Relaxed structures: F-43m InAs(110) on F-43m AlAs(100)

6 cells of InAs(110) on 10 of AlAs(100), with [1-10] along [02-1]; the film is strained by +4.1% and −1.9% in the plane and −1.3% along its normal. The learned potential PET-MAD placed the film on the substrate, for up to three pairs of terminations. DFT then relaxed up to 6 Å on each side of the interface, with the rest of the substrate held and the rest of the film rigid, and the same atoms of each slab alone.

The strained slab of F-43m InAs(110) alone (66 As and 66 In atoms), relaxed in r2SCAN+rVV10:
132
Lattice="-4.0073 12.0219 0 -12.0219 -4.0073 0 0 0 35.84" pbc="T T F"
As -7.47 -1.941 7.079
As -1.459 0.063 7.077
As -8.805 2.066 7.078
As -2.794 4.07 7.079
As -10.14 6.074 7.079
As -4.13 8.077 7.078
In -9.396 -0.355 7.82
In -3.386 1.648 7.821
In -10.73 3.653 7.82
In -4.72 5.654 7.821
In -12.066 7.659 7.821
In -6.056 9.663 7.821
In -12.157 -3.501 9.341
In -6.145 -1.497 9.341
In -13.492 0.508 9.341
In -7.481 2.512 9.341
In -14.828 4.514 9.341
In -8.816 6.518 9.342
As -11.322 -0.996 9.452
As -5.31 1.008 9.454
As -12.656 3.012 9.452
As -6.646 5.016 9.454
As -13.993 7.02 9.453
As -7.981 9.024 9.453
As -7.613 -1.979 11.527
As -1.602 0.025 11.527
As -8.948 2.028 11.527
As -2.937 4.033 11.527
As -10.284 6.036 11.527
As -4.273 8.04 11.527
In -9.801 -0.481 11.585
In -3.788 1.523 11.586
In -11.136 3.526 11.586
In -5.125 5.53 11.586
In -12.471 7.533 11.586
In -6.46 9.537 11.586
In -12.158 -3.49 13.671
In -6.147 -1.487 13.671
As -11.318 -0.984 13.672
In -13.494 0.517 13.671
As -5.307 1.02 13.672
In -7.483 2.52 13.671
As -12.654 3.024 13.672
In -14.829 4.524 13.671
As -6.643 5.027 13.672
In -8.818 6.528 13.671
As -13.989 7.031 13.672
As -7.978 9.034 13.672
As -7.644 -1.986 15.796
In -9.82 -0.485 15.796
As -1.633 0.018 15.796
In -3.809 1.519 15.796
As -8.98 2.022 15.796
In -11.156 3.522 15.796
As -2.969 4.025 15.796
In -5.145 5.526 15.796
As -10.316 6.029 15.796
In -12.492 7.53 15.796
As -4.305 8.033 15.796
In -6.481 9.533 15.796
In -12.158 -3.49 17.92
In -6.147 -1.487 17.92
As -11.318 -0.984 17.921
In -13.494 0.517 17.92
As -5.307 1.02 17.921
In -7.483 2.52 17.92
As -12.654 3.024 17.921
In -14.829 4.524 17.92
As -6.643 5.027 17.921
In -8.818 6.528 17.92
As -13.989 7.031 17.921
As -7.978 9.034 17.921
As -7.644 -1.986 20.045
In -9.82 -0.485 20.044
As -1.633 0.018 20.045
In -3.809 1.519 20.044
As -8.98 2.022 20.045
In -11.156 3.522 20.044
As -2.969 4.025 20.045
In -5.145 5.526 20.044
As -10.316 6.029 20.045
In -12.492 7.53 20.044
As -4.305 8.033 20.045
In -6.481 9.533 20.044
In -12.158 -3.49 22.169
In -6.147 -1.487 22.169
As -11.318 -0.984 22.169
In -13.494 0.517 22.169
As -5.307 1.02 22.169
In -7.483 2.52 22.169
As -12.654 3.024 22.169
In -14.829 4.524 22.169
As -6.643 5.027 22.169
In -8.818 6.528 22.169
As -13.989 7.031 22.169
As -7.978 9.034 22.169
As -7.612 -1.978 24.316
In -9.8 -0.481 24.256
As -1.601 0.025 24.316
In -3.789 1.523 24.256
As -8.948 2.029 24.316
In -11.136 3.526 24.256
As -2.937 4.033 24.316
In -5.125 5.53 24.256
As -10.284 6.036 24.316
In -12.471 7.534 24.256
As -4.273 8.04 24.316
In -6.46 9.537 24.256
As -11.321 -0.995 26.388
As -5.31 1.009 26.388
As -12.657 3.012 26.388
As -6.646 5.016 26.388
As -13.992 7.02 26.388
As -7.981 9.023 26.388
In -12.157 -3.5 26.502
In -6.146 -1.496 26.502
In -13.492 0.507 26.502
In -7.481 2.511 26.502
In -14.828 4.515 26.502
In -8.817 6.518 26.502
In -9.396 -0.357 28.021
In -3.385 1.647 28.021
In -10.732 3.651 28.021
In -4.721 5.654 28.021
In -12.068 7.658 28.021
In -6.057 9.662 28.021
As -7.471 -1.942 28.762
As -1.461 0.061 28.762
As -8.807 2.065 28.762
As -2.796 4.069 28.762
As -10.143 6.072 28.762
As -4.132 8.076 28.762

The interface (70 Al, 136 As and 66 In atoms), relaxed in r2SCAN+rVV10:
272
Lattice="-4.0073 12.0219 0 -12.0219 -4.0073 0 0 0 56" pbc="T T F"
As -6.01 -0.279 7.466
As -10.018 0.286 7.468
As -2.003 0.286 7.468
As -10.017 3.728 7.466
As -2.002 3.728 7.466
As -14.025 4.293 7.468
As -6.011 4.293 7.468
As -14.024 7.735 7.466
As -6.01 7.735 7.466
As -10.018 8.3 7.468
Al -10.015 -2.001 7.644
Al -14.023 2.007 7.644
Al -6.008 2.007 7.644
Al -10.015 6.014 7.644
Al -6.008 10.021 7.644
Al -12.022 -0.003 8.938
Al -8.013 -0.002 8.937
Al -4.008 -0.003 8.938
Al -12.02 4.005 8.937
Al -8.015 4.005 8.938
Al -4.006 4.005 8.937
Al -12.022 8.012 8.938
Al -8.013 8.013 8.937
Al -4.008 8.012 8.938
Al -4.006 12.02 8.937
As -12.007 -2.007 10.387
As -8.03 -2.006 10.387
As -12.037 2.002 10.387
As -8 2 10.387
As -4.022 2.002 10.387
As -12.007 6.007 10.387
As -8.03 6.009 10.387
As -3.993 6.007 10.387
As -8 10.014 10.387
As -4.022 10.016 10.387
Al -10.018 -2.004 11.8
Al -6.011 -2.004 11.8
Al -10.018 2.004 11.8
Al -6.011 2.004 11.8
Al -2.004 2.004 11.8
Al -14.026 6.011 11.8
Al -10.018 6.011 11.8
Al -6.011 6.011 11.8
Al -2.004 6.011 11.8
Al -6.011 10.018 11.8
As -10.018 0 13.217
As -6.011 0 13.217
As -2.004 0 13.217
As -14.026 4.007 13.217
As -10.018 4.007 13.217
As -6.011 4.007 13.217
As -2.004 4.007 13.217
As -14.026 8.015 13.217
As -10.018 8.015 13.217
As -6.011 8.015 13.217
Al -12.022 0 14.634
Al -8.015 0 14.634
Al -4.007 0 14.634
Al 0 0 14.634
Al -12.022 4.007 14.634
Al -8.015 4.007 14.634
Al -4.007 4.007 14.634
Al -12.022 8.015 14.634
Al -8.015 8.015 14.634
Al -4.007 8.015 14.634
As -12.022 -2.004 16.051
As -8.015 -2.004 16.051
As -12.022 2.004 16.051
As -8.015 2.004 16.051
As -4.007 2.004 16.051
As -12.022 6.011 16.051
As -8.015 6.011 16.051
As -4.007 6.011 16.051
As -8.015 10.018 16.051
As -4.007 10.018 16.051
Al -10.018 -2.004 17.467
Al -6.011 -2.004 17.467
Al -10.018 2.004 17.467
Al -6.011 2.004 17.467
Al -2.004 2.004 17.467
Al -14.026 6.011 17.467
Al -10.018 6.011 17.467
Al -6.011 6.011 17.467
Al -2.004 6.011 17.467
Al -6.011 10.018 17.467
As -10.018 0 18.884
As -6.011 0 18.884
As -2.004 0 18.884
As -14.026 4.007 18.884
As -10.018 4.007 18.884
As -6.011 4.007 18.884
As -2.004 4.007 18.884
As -14.026 8.015 18.884
As -10.018 8.015 18.884
As -6.011 8.015 18.884
Al -12.002 0.008 20.278
Al -8.003 -0.006 20.328
Al -4.029 0.005 20.31
Al -12.036 3.975 20.321
Al -8.015 4.047 20.288
Al -4.027 3.95 20.286
Al -16.021 7.998 20.28
Al -8.026 8.034 20.313
Al -3.991 8.005 20.284
Al -12.017 8.061 20.314
As -11.85 -2.01 21.636
As -4.085 5.968 21.63
As -12.063 1.953 21.74
As -7.995 2.053 21.684
As -12.051 6.034 21.687
As -8.055 6.026 21.741
As -8.064 10.04 21.735
As -4 10.012 21.691
As -7.974 -1.988 21.816
As -4.001 1.977 21.778
Al -1.802 1.994 22.988
Al -9.992 1.95 23.089
Al -2.142 5.793 23.066
Al -14.034 5.997 23.128
Al -10.104 6.111 23.149
Al -6.007 6.196 23.13
Al -6.021 9.943 23.074
Al -6.082 2.167 23.194
Al -9.977 -1.972 23.257
Al -9.994 9.934 23.284
As -14.09 3.875 24.318
As -1.72 -0.038 24.371
As -10.273 3.963 24.5
As -9.808 0.065 24.582
As -5.684 0.192 24.643
As -2.221 3.762 24.62
As -5.921 4.199 24.64
As -6.423 8.123 24.603
As -9.869 7.945 24.795
As -14.074 7.969 24.834
Al -8.169 4.935 25.059
Al -3.482 1.351 25.274
Al -4.215 7.854 25.332
Al -11.951 7.022 25.6
Al -11.994 0.114 25.659
In -13.021 2.584 26.526
In -0.305 0.169 26.698
In -8.765 -2.024 26.854
As -6.722 -0.259 26.858
As -12.269 5.144 27.189
In -5.569 5.051 27.261
As -8.079 5.906 27.264
As -11.275 -1.503 27.374
In -9.931 4.018 27.376
As -2.787 1.089 27.546
As -3.767 6.938 27.483
In -4.367 -0.941 27.771
As -11.736 8.404 28.995
As -3.694 10.892 29.042
In -7.174 1.388 29.081
As -13.672 0.977 29.156
As -9.708 2.086 29.159
In -9.288 7.366 29.16
In -4.921 8.578 29.206
As -5.563 3.439 29.309
In -13.191 6.196 29.352
As -7.517 9.292 29.363
In -11.338 -0.033 29.548
In -3.037 2.807 29.508
As -6.588 -0.106 31.245
In -12.107 -3.717 31.281
In -8.022 -2.314 31.303
In -10.17 3.641 31.309
As -12.683 4.524 31.343
In -6.222 5.017 31.338
As -8.737 5.855 31.297
In -2.155 6.321 31.331
In -4.092 -1.012 31.359
As -2.564 1.122 31.447
As -4.659 7.15 31.4
As -10.547 -1.586 31.465
In -11.142 0 33.465
In -7.134 1.336 33.465
As -9.641 2.176 33.466
In -3.127 2.672 33.465
As -5.634 3.512 33.466
As -1.626 4.847 33.466
In -13.145 6.011 33.465
In -9.138 7.347 33.465
As -11.645 8.187 33.466
In -5.131 8.683 33.465
As -7.637 9.523 33.466
As -3.63 10.858 33.466
In -8.136 -2.337 35.59
As -10.643 -1.498 35.59
In -4.129 -1.002 35.59
As -6.636 -0.162 35.59
In -0.122 0.334 35.59
As -2.628 1.174 35.59
In -10.14 3.674 35.59
As -12.646 4.514 35.59
In -6.132 5.009 35.59
As -8.639 5.849 35.59
In -2.125 6.345 35.59
As -4.632 7.185 35.59
In -11.142 0 37.714
In -7.134 1.336 37.714
As -9.641 2.176 37.715
In -3.127 2.672 37.714
As -5.634 3.512 37.715
As -1.626 4.847 37.715
In -13.145 6.011 37.714
In -9.138 7.347 37.714
As -11.645 8.187 37.715
In -5.131 8.683 37.714
As -7.637 9.523 37.715
As -3.63 10.858 37.715
In -8.136 -2.337 39.839
As -10.643 -1.498 39.839
In -4.129 -1.002 39.839
As -6.636 -0.162 39.839
In -0.122 0.334 39.839
As -2.628 1.174 39.839
In -10.14 3.674 39.839
As -12.646 4.514 39.839
In -6.132 5.009 39.839
As -8.639 5.849 39.839
In -2.125 6.345 39.839
As -4.632 7.185 39.839
In -11.142 0 41.963
In -7.134 1.336 41.963
As -9.641 2.176 41.964
In -3.127 2.672 41.963
As -5.634 3.512 41.964
As -1.626 4.847 41.964
In -13.145 6.011 41.963
In -9.138 7.347 41.963
As -11.645 8.187 41.964
In -5.131 8.683 41.963
As -7.637 9.523 41.964
As -3.63 10.858 41.964
In -8.14 -2.317 44.051
As -10.65 -1.465 44.11
In -4.133 -0.981 44.051
As -6.643 -0.129 44.11
In -0.126 0.355 44.051
As -2.635 1.206 44.11
In -10.144 3.694 44.051
As -12.654 4.546 44.11
In -6.136 5.03 44.051
As -8.646 5.881 44.11
In -2.129 6.365 44.051
As -4.639 7.217 44.11
As -9.63 2.173 46.182
As -5.623 3.509 46.182
As -1.615 4.844 46.182
As -11.633 8.184 46.182
As -7.626 9.52 46.182
As -3.619 10.855 46.182
In -11.132 0.001 46.296
In -7.125 1.337 46.296
In -3.118 2.673 46.296
In -13.136 6.012 46.296
In -9.128 7.348 46.296
In -5.121 8.684 46.296
In -12.272 -3.249 47.815
In -8.264 -1.913 47.815
In -4.257 -0.578 47.815
In -14.275 2.762 47.815
In -10.268 4.098 47.815
In -6.261 5.433 47.815
As -10.686 -1.325 48.557
As -6.679 0.011 48.557
As -2.671 1.347 48.557
As -12.69 4.687 48.557
As -8.682 6.022 48.557
As -4.675 7.358 48.557
